Relaxed structures: P21/m HfTe3(001) on Pbca ZnSb(001)

2 cells of HfTe3(001) on 1 of ZnSb(001), with [100] along [100]; the film is strained by +5.0% and −2.1% in the plane and +0.1% along its normal. The learned potential PET-MAD placed the film on the substrate, for up to three pairs of terminations. DFT then relaxed up to 6 Å on each side of the interface, with the rest of the substrate held and the rest of the film rigid, and the same atoms of each slab alone.

The interface (8 Hf, 24 Sb, 24 Te and 24 Zn atoms), relaxed in r2SCAN+rVV10:
80
Lattice="6.194 0 0 0 7.6915 0 0 0 56" pbc="T T F"
Sb 3.958 4.362 7.148
Sb 5.323 0.52 7.152
Zn 5.973 2.819 8.113
Zn 3.3 6.662 8.091
Sb 2.211 3.234 9.057
Sb 0.875 7.08 9.058
Zn 3.727 1.141 9.322
Zn 5.531 5.002 9.325
Zn 0.305 0.861 11.165
Zn 2.79 4.704 11.164
Sb 5.266 3.227 11.324
Sb 4.025 7.071 11.322
Sb 2.216 0.639 13.088
Sb 0.881 4.485 13.088
Zn 3.338 3.038 13.226
Zn 5.953 6.884 13.226
Zn 0.241 3.038 15.227
Zn 2.856 6.884 15.227
Sb 5.313 0.639 15.365
Sb 3.978 4.485 15.365
Sb 2.216 3.206 17.136
Sb 0.881 7.052 17.136
Zn 3.338 0.808 17.274
Zn 5.953 4.654 17.274
Zn 0.241 0.808 19.275
Zn 2.856 4.654 19.275
Sb 5.313 3.206 19.413
Sb 3.978 7.052 19.413
Sb 2.216 0.639 21.185
Sb 0.881 4.485 21.185
Zn 3.338 3.038 21.323
Zn 5.953 6.884 21.323
Zn 0.241 3.038 23.324
Zn 2.856 6.884 23.324
Sb 5.313 0.639 23.462
Sb 3.978 4.485 23.462
Sb 2.224 3.195 25.223
Sb 0.87 7.04 25.224
Zn 3.349 0.802 25.395
Zn 5.939 4.646 25.399
Zn 0.248 0.928 27.261
Zn 2.846 4.771 27.259
Sb 5.263 3.264 27.595
Sb 4.02 7.11 27.591
Sb 2.147 0.759 29.139
Sb 0.946 4.614 29.128
Zn 3.164 3.127 29.371
Zn 6.109 6.976 29.363
Te 3.158 3.288 32.091
Te 6.053 7.136 32.074
Te 6.15 3.255 32.18
Te 3.063 7.101 32.2
Hf 4.591 1.344 33.759
Hf 4.641 5.186 33.758
Te 1.5 1.366 34.863
Te 1.49 5.212 34.863
Te 4.585 3.276 35.942
Te 4.626 7.12 35.941
Hf 1.484 3.281 37.031
Hf 1.484 7.127 37.031
Te 2.925 1.32 38.688
Te 2.925 5.165 38.688
Te 0.097 1.405 38.758
Te 0.097 5.25 38.758
Te 4.521 3.253 42.107
Te 4.521 7.099 42.107
Te 1.712 3.313 42.194
Te 1.712 7.158 42.194
Hf 3.15 1.357 43.85
Hf 3.15 5.203 43.85
Te 0.019 1.364 44.92
Te 0.019 5.21 44.92
Te 3.14 3.28 46.038
Te 3.14 7.126 46.038
Hf 0.006 3.282 47.095
Hf 0.006 7.128 47.095
Te 1.42 1.356 48.789
Te 4.824 1.367 48.832
Te 1.42 5.202 48.789
Te 4.824 5.213 48.832

The slab of Pbca ZnSb(001) alone (24 Sb and 24 Zn atoms), relaxed in r2SCAN+rVV10:
48
Lattice="6.194 0 0 0 7.6915 0 0 0 35.84" pbc="T T F"
Sb 5.323 0.52 6.796
Sb 3.958 4.362 6.792
Zn 3.3 6.662 7.735
Zn 5.973 2.819 7.757
Sb 2.211 3.234 8.701
Sb 0.875 7.08 8.702
Zn 3.727 1.141 8.966
Zn 5.531 5.002 8.969
Zn 0.305 0.861 10.809
Zn 2.79 4.704 10.808
Sb 5.266 3.227 10.967
Sb 4.025 7.071 10.966
Sb 2.216 0.639 12.732
Sb 0.881 4.485 12.732
Zn 3.338 3.038 12.87
Zn 5.953 6.884 12.87
Zn 0.241 3.038 14.87
Zn 2.856 6.884 14.87
Sb 5.313 0.639 15.008
Sb 3.978 4.485 15.008
Sb 2.216 3.206 16.78
Sb 0.881 7.052 16.78
Zn 3.338 0.808 16.918
Zn 5.953 4.654 16.918
Zn 0.241 0.808 18.919
Zn 2.856 4.654 18.919
Sb 5.313 3.206 19.057
Sb 3.978 7.052 19.057
Sb 2.216 0.639 20.829
Sb 0.881 4.485 20.829
Zn 3.338 3.038 20.967
Zn 5.953 6.884 20.967
Zn 0.241 3.038 22.968
Zn 2.856 6.884 22.968
Sb 5.313 0.639 23.106
Sb 3.978 4.485 23.106
Sb 2.187 3.198 24.855
Sb 0.91 7.043 24.855
Zn 3.4 0.824 25.038
Zn 5.891 4.669 25.038
Zn 0.672 1.137 26.881
Zn 2.425 4.983 26.88
Sb 5.314 3.22 27.139
Sb 3.977 7.066 27.138
Zn 2.883 2.842 28.134
Zn 0.214 6.688 28.133
Sb 2.256 0.528 29.049
Sb 0.842 4.375 29.048

The strained slab of P21/m HfTe3(001) alone (8 Hf and 24 Te atoms), relaxed in r2SCAN+rVV10:
32
Lattice="6.194 0 0 0 7.6915 0 0 0 30.24" pbc="T T F"
Te 3.145 3.245 6.768
Te 5.916 3.251 6.751
Te 3.145 7.09 6.768
Te 5.916 7.096 6.751
Hf 4.54 1.325 8.476
Hf 4.54 5.171 8.476
Te 1.421 1.326 9.527
Te 1.421 5.172 9.527
Te 4.532 3.248 10.649
Te 4.532 7.094 10.649
Hf 1.404 3.247 11.705
Hf 1.404 7.093 11.705
Te 2.845 1.286 13.362
Te 0.017 1.371 13.432
Te 2.845 5.132 13.362
Te 0.017 5.216 13.432
Te 4.441 3.219 16.781
Te 4.441 7.065 16.781
Te 1.632 3.279 16.868
Te 1.632 7.125 16.868
Hf 3.07 1.323 18.524
Hf 3.07 5.169 18.524
Te 6.133 1.33 19.594
Te 6.133 5.176 19.594
Te 3.059 3.246 20.712
Te 3.059 7.092 20.712
Hf 6.119 3.248 21.769
Hf 6.119 7.094 21.769
Te 1.34 1.322 23.463
Te 4.744 1.333 23.506
Te 1.34 5.168 23.463
Te 4.744 5.179 23.506
